Relaxed surfaces of ScMgIr2 (P4/mmm)

Miller indices refer to the conventional cell with roughly a = 3.2 Å, c = 6.3 Å. A slab's termination, or an adsorbate's site, needn't be the most stable one. Unless it was free, the lattice is the bulk crystal's, which may come from another functional.

A (102) slab (8 Ir, 4 Mg and 4 Sc atoms), relaxed in r2SCAN:
16
Lattice="3.1658 0 0 0 8.8862 0 0 0 21.6129" pbc="T T F"
Mg 0 8.872 7.338
Sc 0 4.484 7.407
Ir 1.583 2.286 7.538
Ir 1.583 6.665 7.687
Sc 0 2.102 9.667
Ir 1.583 4.372 9.654
Ir 1.583 8.735 9.681
Mg 0 6.545 9.791
Mg 0 4.323 11.822
Ir 1.583 2.134 11.932
Sc 0 8.766 11.946
Ir 1.583 6.496 11.959
Ir 1.583 4.204 13.926
Ir 1.583 8.583 14.075
Sc 0 6.385 14.206
Mg 0 1.997 14.274

A (102) slab with H2O added as an adsorbate (2 H, 16 Ir, 8 Mg, 1 O and 8 Sc atoms), relaxed in r2SCAN with the first 16 atoms held:
35
Lattice="6.3316 0 0 0 8.8862 0 0 0 21.6129" pbc="T T F"
Mg 0 8.872 6.088
Mg 3.166 8.872 6.088
Sc 0 4.484 6.157
Sc 3.166 4.484 6.157
Ir 1.583 2.286 6.288
Ir 4.749 2.286 6.288
Ir 1.583 6.665 6.437
Ir 4.749 6.665 6.437
Sc 0 2.102 8.417
Sc 3.166 2.102 8.417
Ir 1.583 4.372 8.404
Ir 4.749 4.372 8.404
Ir 1.583 8.735 8.431
Ir 4.749 8.735 8.431
Mg 0 6.545 8.541
Mg 3.166 6.545 8.541
Mg -0.001 4.335 10.459
Mg 3.165 4.3 10.623
Sc 3.166 8.757 10.605
Ir 1.585 2.129 10.69
Ir 4.745 2.129 10.691
Ir 1.57 6.496 10.746
Ir 4.762 6.495 10.75
Sc 0 8.767 10.72
Ir 1.277 4.23 12.652
Ir 5.05 4.231 12.659
Ir 1.826 8.637 12.821
Ir 4.509 8.627 12.828
Sc 3.162 6.144 12.939
Mg 3.166 2.296 13.046
Mg 6.329 1.792 13.129
Sc 0.004 6.716 13.167
H 6.039 5.172 15.17
O 6.237 6.116 15.341
H 5.511 6.469 15.87

A (102) slab with H2O added as an adsorbate (2 H, 16 Ir, 8 Mg, 1 O and 8 Sc atoms), relaxed in r2SCAN with the first 16 atoms held:
35
Lattice="6.3316 0 0 0 8.8862 0 0 0 21.6129" pbc="T T F"
Mg 0 8.872 6.088
Mg 3.166 8.872 6.088
Sc 0 4.484 6.157
Sc 3.166 4.484 6.157
Ir 1.583 2.286 6.288
Ir 4.749 2.286 6.288
Ir 1.583 6.665 6.437
Ir 4.749 6.665 6.437
Sc 0 2.102 8.417
Sc 3.166 2.102 8.417
Ir 1.583 4.372 8.404
Ir 4.749 4.372 8.404
Ir 1.583 8.735 8.431
Ir 4.749 8.735 8.431
Mg 0 6.545 8.541
Mg 3.166 6.545 8.541
Mg 6.31 4.344 10.45
Mg 3.182 4.307 10.631
Sc 3.174 8.759 10.596
Ir 1.591 2.131 10.682
Ir 4.753 2.126 10.691
Sc 6.329 8.769 10.711
Ir 1.578 6.489 10.777
Ir 4.752 6.5 10.761
Ir 1.276 4.146 12.607
Ir 5.048 4.255 12.681
Ir 4.509 8.605 12.836
Ir 1.834 8.673 12.785
Mg 3.187 2.277 13.046
Sc 3.146 6.126 13.041
Mg 6.313 1.772 13.145
Sc 0.015 6.692 13.096
H 1.366 5.082 14.87
O 1.521 6.063 14.91
H 1.581 6.365 15.827

A (102) slab (16 Ir, 8 Mg and 8 Sc atoms), relaxed in r2SCAN with the first 16 atoms held:
32
Lattice="6.3316 0 0 0 8.8862 0 0 0 21.6129" pbc="T T F"
Mg 0 8.872 6.088
Mg 3.166 8.872 6.088
Sc 0 4.484 6.157
Sc 3.166 4.484 6.157
Ir 1.583 2.286 6.288
Ir 4.749 2.286 6.288
Ir 1.583 6.665 6.437
Ir 4.749 6.665 6.437
Sc 0 2.102 8.417
Sc 3.166 2.102 8.417
Ir 1.583 4.372 8.404
Ir 4.749 4.372 8.404
Ir 1.583 8.735 8.431
Ir 4.749 8.735 8.431
Mg 0 6.545 8.541
Mg 3.166 6.545 8.541
Mg 0 4.33 10.47
Mg 3.166 4.293 10.63
Sc 3.166 8.756 10.617
Ir 1.587 2.125 10.691
Ir 4.744 2.125 10.691
Ir 1.579 6.486 10.739
Ir 4.752 6.486 10.739
Sc 0 8.768 10.713
Ir 1.293 4.198 12.665
Ir 5.039 4.198 12.665
Ir 1.808 8.584 12.832
Ir 4.522 8.583 12.833
Mg 3.166 2.244 13.033
Sc 3.166 6.116 12.983
Sc 0 6.634 13.024
Mg -0.001 1.765 13.129

A (102) slab with NH3 added as an adsorbate (3 H, 16 Ir, 8 Mg, 1 N and 8 Sc atoms), relaxed in r2SCAN with the first 16 atoms held:
36
Lattice="6.3316 0 0 0 8.8862 0 0 0 21.6129" pbc="T T F"
Mg 0 8.872 6.088
Mg 3.166 8.872 6.088
Sc 0 4.484 6.157
Sc 3.166 4.484 6.157
Ir 1.583 2.286 6.288
Ir 4.749 2.286 6.288
Ir 1.583 6.665 6.437
Ir 4.749 6.665 6.437
Sc 0 2.102 8.417
Sc 3.166 2.102 8.417
Ir 1.583 4.372 8.404
Ir 4.749 4.372 8.404
Ir 1.583 8.735 8.431
Ir 4.749 8.735 8.431
Mg 0 6.545 8.541
Mg 3.166 6.545 8.541
Mg 3.166 4.346 10.466
Mg 0 4.302 10.645
Sc 0 8.761 10.609
Ir 1.582 2.131 10.685
Ir 4.75 2.132 10.685
Ir 1.572 6.49 10.74
Ir 4.76 6.49 10.74
Sc 3.166 8.769 10.707
Ir 1.885 4.161 12.668
Ir 4.447 4.161 12.667
Ir 1.338 8.563 12.828
Ir 4.994 8.563 12.828
Mg 0 2.213 13.025
Sc 3.166 6.614 12.95
Mg 3.166 1.716 13.15
Sc 0 6.044 13.136
N 0 5.855 15.459
H 0.818 5.318 15.731
H 5.512 5.322 15.733
H 0.003 6.738 15.956

A (102) slab with NH3 added as an adsorbate (3 H, 16 Ir, 8 Mg, 1 N and 8 Sc atoms), relaxed in r2SCAN with the first 16 atoms held:
36
Lattice="6.3316 0 0 0 8.8862 0 0 0 21.6129" pbc="T T F"
Mg 0 8.872 6.088
Mg 3.166 8.872 6.088
Sc 0 4.484 6.157
Sc 3.166 4.484 6.157
Ir 1.583 2.286 6.288
Ir 4.749 2.286 6.288
Ir 1.583 6.665 6.437
Ir 4.749 6.665 6.437
Sc 0 2.102 8.417
Sc 3.166 2.102 8.417
Ir 1.583 4.372 8.404
Ir 4.749 4.372 8.404
Ir 1.583 8.735 8.431
Ir 4.749 8.735 8.431
Mg 0 6.545 8.541
Mg 3.166 6.545 8.541
Mg 3.166 4.323 10.46
Mg 0 4.288 10.635
Sc 0 8.76 10.617
Ir 1.563 2.126 10.709
Ir 4.768 2.126 10.709
Ir 1.583 6.482 10.729
Ir 4.748 6.482 10.729
Sc 3.166 8.766 10.7
Ir 1.888 4.211 12.659
Ir 4.443 4.211 12.659
Ir 1.357 8.569 12.83
Ir 4.974 8.569 12.83
Mg 3.166 1.76 13.049
Sc 0 6.112 12.972
Sc 3.166 6.643 13.023
Mg 6.33 2.279 13.191
N 0.017 2.271 15.393
H 5.52 2.743 15.742
H 0.829 2.791 15.713
H 0.051 1.34 15.794

A (110) slab (8 Ir, 4 Mg and 4 Sc atoms), relaxed in r2SCAN:
16
Lattice="4.4771 0 0 0 6.235 0 0 0 21.6156" pbc="T T F"
Mg 0 3.118 7.337
Sc 0 0 7.361
Ir 2.239 1.663 7.609
Ir 2.239 4.572 7.609
Ir 0 1.561 9.648
Ir 0 4.674 9.648
Sc 2.239 0 9.689
Mg 2.239 3.118 9.786
Mg 0 3.118 11.83
Sc 0 0 11.927
Ir 2.239 1.561 11.968
Ir 2.239 4.674 11.968
Ir 0 1.663 14.007
Ir 0 4.572 14.007
Sc 2.239 0 14.255
Mg 2.239 3.118 14.279

A (110) slab with H2O added as an adsorbate (2 H, 16 Ir, 8 Mg, 1 O and 8 Sc atoms), relaxed in r2SCAN with the first 16 atoms held:
35
Lattice="4.4771 6.235 0 -4.4771 6.235 0 0 0 21.6156" pbc="T T F"
Sc 0 0 6.111
Mg 0 3.118 6.087
Sc 0 6.235 6.111
Mg 0 9.353 6.087
Ir -2.239 4.572 6.359
Ir 2.239 4.572 6.359
Ir -2.239 7.898 6.359
Ir 2.239 7.898 6.359
Ir 0 1.561 8.398
Ir 0 4.674 8.398
Sc -2.239 6.235 8.439
Sc 2.239 6.235 8.439
Ir 0 7.796 8.398
Ir 0 10.909 8.398
Mg -2.239 3.118 8.536
Mg 2.239 3.118 8.536
Mg -0.001 3.121 10.564
Mg -0.001 9.349 10.564
Ir -2.239 4.68 10.734
Ir 2.239 4.684 10.723
Sc -4.462 6.235 10.691
Sc -0.011 6.235 10.682
Ir -2.239 7.79 10.734
Ir 2.238 7.786 10.723
Ir -0.01 1.698 12.748
Ir -0.011 10.772 12.748
Ir -0.004 4.555 12.751
Ir -0.004 7.916 12.751
Mg 2.234 3.122 13.035
Sc 2.237 6.235 13.012
Mg 2.234 9.348 13.035
Sc -2.213 6.235 13.134
H -3.555 5.477 15.189
H -3.545 7.004 15.193
O -2.945 6.237 15.278

A (110) slab with H2O added as an adsorbate (2 H, 16 Ir, 8 Mg, 1 O and 8 Sc atoms), relaxed in r2SCAN with the first 16 atoms held:
35
Lattice="4.4771 6.235 0 -4.4771 6.235 0 0 0 21.6156" pbc="T T F"
Sc 0 0 6.111
Mg 0 3.118 6.087
Sc 0 6.235 6.111
Mg 0 9.353 6.087
Ir -2.239 4.572 6.359
Ir 2.239 4.572 6.359
Ir -2.239 7.898 6.359
Ir 2.239 7.898 6.359
Ir 0 1.561 8.398
Ir 0 4.674 8.398
Sc -2.239 6.235 8.439
Sc 2.239 6.235 8.439
Ir 0 7.796 8.398
Ir 0 10.909 8.398
Mg -2.239 3.118 8.536
Mg 2.239 3.118 8.536
Mg 0 3.118 10.571
Mg 0.001 9.353 10.574
Ir -2.238 4.672 10.715
Sc 0.003 6.234 10.675
Sc 4.475 6.235 10.675
Ir -2.238 7.808 10.748
Ir 2.239 7.797 10.72
Ir 2.239 4.664 10.752
Ir 0.006 4.557 12.747
Ir -0.009 10.8 12.749
Ir 0.01 1.676 12.754
Ir -0.014 7.904 12.754
Sc -2.238 6.225 12.986
Sc 2.239 6.255 13.011
Mg 2.235 9.352 13.045
Mg 2.246 3.131 13.269
O 2.127 2.985 15.426
H 1.295 2.51 15.572
H -1.64 8.64 15.733

A (110) slab with NH3 added as an adsorbate (3 H, 16 Ir, 8 Mg, 1 N and 8 Sc atoms), relaxed in r2SCAN with the first 16 atoms held:
36
Lattice="4.4771 6.235 0 -4.4771 6.235 0 0 0 21.6156" pbc="T T F"
Sc 0 0 6.111
Mg 0 3.118 6.087
Sc 0 6.235 6.111
Mg 0 9.353 6.087
Ir -2.239 4.572 6.359
Ir 2.239 4.572 6.359
Ir -2.239 7.898 6.359
Ir 2.239 7.898 6.359
Ir 0 1.561 8.398
Ir 0 4.674 8.398
Sc -2.239 6.235 8.439
Sc 2.239 6.235 8.439
Ir 0 7.796 8.398
Ir 0 10.909 8.398
Mg -2.239 3.118 8.536
Mg 2.239 3.118 8.536
Mg 0 3.116 10.571
Mg 0 9.354 10.571
Ir -2.239 4.685 10.716
Ir 2.238 4.679 10.727
Sc 0.014 6.235 10.688
Sc 4.463 6.235 10.689
Ir -2.239 7.785 10.716
Ir 2.238 7.791 10.727
Ir 0 1.683 12.761
Ir -0.005 4.55 12.757
Ir -0.005 7.92 12.757
Ir 0 10.787 12.761
Mg -2.24 3.124 13.015
Sc -2.238 6.235 13.003
Mg -2.24 9.346 13.015
Sc 2.237 6.235 13.136
N 2.17 6.235 15.46
H 1.676 5.415 15.795
H 1.676 7.055 15.795
H 3.106 6.235 15.853

A (110) slab with NH3 added as an adsorbate (3 H, 16 Ir, 8 Mg, 1 N and 8 Sc atoms), relaxed in r2SCAN with the first 16 atoms held:
36
Lattice="4.4771 6.235 0 -4.4771 6.235 0 0 0 21.6156" pbc="T T F"
Sc 0 0 6.111
Mg 0 3.118 6.087
Sc 0 6.235 6.111
Mg 0 9.353 6.087
Ir -2.239 4.572 6.359
Ir 2.239 4.572 6.359
Ir -2.239 7.898 6.359
Ir 2.239 7.898 6.359
Ir 0 1.561 8.398
Ir 0 4.674 8.398
Sc -2.239 6.235 8.439
Sc 2.239 6.235 8.439
Ir 0 7.796 8.398
Ir 0 10.909 8.398
Mg -2.239 3.118 8.536
Mg 2.239 3.118 8.536
Mg -0.002 9.349 10.571
Mg -0.009 3.107 10.653
Ir -2.247 4.672 10.718
Ir 2.22 4.681 10.704
Sc 4.465 6.219 10.689
Sc -0.004 6.254 10.668
Ir -2.258 7.792 10.706
Ir 2.271 7.808 10.739
Ir -0.084 4.686 12.796
Ir -0.112 7.943 12.776
Ir -0.084 10.748 12.783
Ir -0.157 1.574 12.932
Mg 2.098 3.134 12.915
Sc -2.28 6.223 12.952
Sc 2.159 6.239 12.992
Mg 2.193 9.366 13.023
N 0.472 1.601 15.077
H -3.026 7.925 15.344
H 0.105 0.763 15.516
H -0.009 2.409 15.462

A (001) slab (4 Ir, 2 Mg and 2 Sc atoms), relaxed in r2SCAN with the first 4 atoms held:
8
Lattice="3.1658 0 0 0 3.1658 0 0 0 25.8457" pbc="T T F"
Mg 0 0 6.247
Ir 1.583 1.583 7.705
Sc 0 0 9.318
Ir 1.583 1.583 10.911
Mg 0 0 12.421
Ir 1.583 1.583 13.909
Sc 0 0 15.535
Ir 1.583 1.583 16.969

A (001) slab with H2O added as an adsorbate (2 H, 16 Ir, 8 Mg, 1 O and 8 Sc atoms), relaxed in r2SCAN with the first 16 atoms held:
35
Lattice="6.3316 0 0 0 6.3316 0 0 0 25.8457" pbc="T T F"
Mg 0 0 6.247
Mg 3.166 0 6.247
Mg 0 3.166 6.247
Mg 3.166 3.166 6.247
Ir 1.583 1.583 7.705
Ir 4.749 1.583 7.705
Ir 1.583 4.749 7.705
Ir 4.749 4.749 7.705
Sc 0 0 9.318
Sc 3.166 0 9.318
Sc 0 3.166 9.318
Sc 3.166 3.166 9.318
Ir 1.583 1.583 10.911
Ir 4.749 1.583 10.911
Ir 1.583 4.749 10.911
Ir 4.749 4.749 10.911
Mg 3.169 3.17 12.428
Mg 6.328 3.169 12.428
Mg 3.169 6.328 12.428
Mg 6.328 6.328 12.428
Ir 1.58 1.583 13.897
Ir 4.754 1.583 13.905
Ir 1.578 4.749 13.905
Ir 4.75 4.749 13.93
Sc 3.166 0.002 15.526
Sc 3.166 3.164 15.526
Sc 0.005 0.004 15.554
Sc 0.005 3.162 15.554
Ir 1.607 1.583 16.937
Ir 4.731 1.583 16.927
Ir 1.61 4.749 16.92
Ir 4.748 4.749 16.92
O 5.037 4.749 19.148
H 5.629 3.982 19.183
H 5.629 5.515 19.183

A (001) slab with H2O added as an adsorbate (2 H, 16 Ir, 8 Mg, 1 O and 8 Sc atoms), relaxed in r2SCAN with the first 16 atoms held:
35
Lattice="6.3316 0 0 0 6.3316 0 0 0 25.8457" pbc="T T F"
Ir 1.583 1.583 6.335
Ir 4.749 1.583 6.335
Ir 1.583 4.749 6.335
Ir 4.749 4.749 6.335
Sc 0 0 7.77
Sc 3.166 0 7.77
Sc 0 3.166 7.77
Sc 3.166 3.166 7.77
Ir 1.583 1.583 9.386
Ir 4.749 1.583 9.386
Ir 1.583 4.749 9.386
Ir 4.749 4.749 9.386
Mg 0 0 10.911
Mg 3.166 0 10.911
Mg 0 3.166 10.911
Mg 3.166 3.166 10.911
Ir 1.582 1.582 12.423
Ir 4.75 1.582 12.423
Ir 1.581 4.75 12.423
Ir 4.751 4.75 12.423
Sc 0 3.166 13.996
Sc 3.166 3.167 13.997
Sc 0 6.33 14.009
Sc 3.166 6.33 13.995
Ir 1.584 1.578 15.615
Ir 4.748 1.578 15.615
Ir 1.579 4.751 15.625
Ir 4.753 4.751 15.625
Mg 0 0.019 17.149
Mg 3.166 0.004 17.057
Mg 0 3.149 17.05
Mg 3.166 3.165 17.085
O 0 5.976 19.291
H 0.767 5.391 19.394
H 5.564 5.391 19.394

A (001) slab with NH3 added as an adsorbate (3 H, 16 Ir, 8 Mg, 1 N and 8 Sc atoms), relaxed in r2SCAN with the first 16 atoms held:
36
Lattice="6.3316 0 0 0 6.3316 0 0 0 25.8457" pbc="T T F"
Mg 0 0 6.247
Mg 3.166 0 6.247
Mg 0 3.166 6.247
Mg 3.166 3.166 6.247
Ir 1.583 1.583 7.705
Ir 4.749 1.583 7.705
Ir 1.583 4.749 7.705
Ir 4.749 4.749 7.705
Sc 0 0 9.318
Sc 3.166 0 9.318
Sc 0 3.166 9.318
Sc 3.166 3.166 9.318
Ir 1.583 1.583 10.911
Ir 4.749 1.583 10.911
Ir 1.583 4.749 10.911
Ir 4.749 4.749 10.911
Mg 0.004 0.004 12.431
Mg 3.162 0.004 12.432
Mg 0.004 3.162 12.431
Mg 3.162 3.162 12.431
Ir 1.583 1.583 13.939
Ir 4.748 1.582 13.909
Ir 1.584 4.747 13.909
Ir 4.748 4.749 13.901
Sc 3.169 3.17 15.549
Sc 6.328 3.167 15.546
Sc 3.17 6.326 15.549
Sc 6.328 6.329 15.546
Ir 1.587 1.58 16.938
Ir 4.747 1.585 16.937
Ir 1.575 4.747 16.936
Ir 4.754 4.746 16.955
N 1.617 1.564 19.062
H 2.222 0.816 19.384
H 0.677 1.414 19.412
H 1.969 2.452 19.401

A (001) slab with NH3 added as an adsorbate (3 H, 16 Ir, 8 Mg, 1 N and 8 Sc atoms), relaxed in r2SCAN with the first 16 atoms held:
36
Lattice="6.3316 0 0 0 6.3316 0 0 0 25.8457" pbc="T T F"
Ir 1.583 1.583 6.335
Ir 4.749 1.583 6.335
Ir 1.583 4.749 6.335
Ir 4.749 4.749 6.335
Sc 0 0 7.77
Sc 3.166 0 7.77
Sc 0 3.166 7.77
Sc 3.166 3.166 7.77
Ir 1.583 1.583 9.386
Ir 4.749 1.583 9.386
Ir 1.583 4.749 9.386
Ir 4.749 4.749 9.386
Mg 0 0 10.911
Mg 3.166 0 10.911
Mg 0 3.166 10.911
Mg 3.166 3.166 10.911
Ir 1.581 1.581 12.423
Ir 4.75 1.581 12.423
Ir 1.581 4.75 12.423
Ir 4.75 4.75 12.423
Sc 3.166 0 13.996
Sc 0 3.166 13.996
Sc 3.166 3.166 13.996
Sc 0 6.331 14.012
Ir 1.579 1.579 15.619
Ir 4.752 1.579 15.619
Ir 1.579 4.752 15.62
Ir 4.752 4.752 15.62
Mg 3.166 0.002 17.051
Mg 0 3.163 17.051
Mg 3.166 3.164 17.083
Mg 0 0.003 17.17
N 0 6.253 19.404
H 0.82 5.752 19.731
H 5.512 5.752 19.731
H 0 0.84 19.836
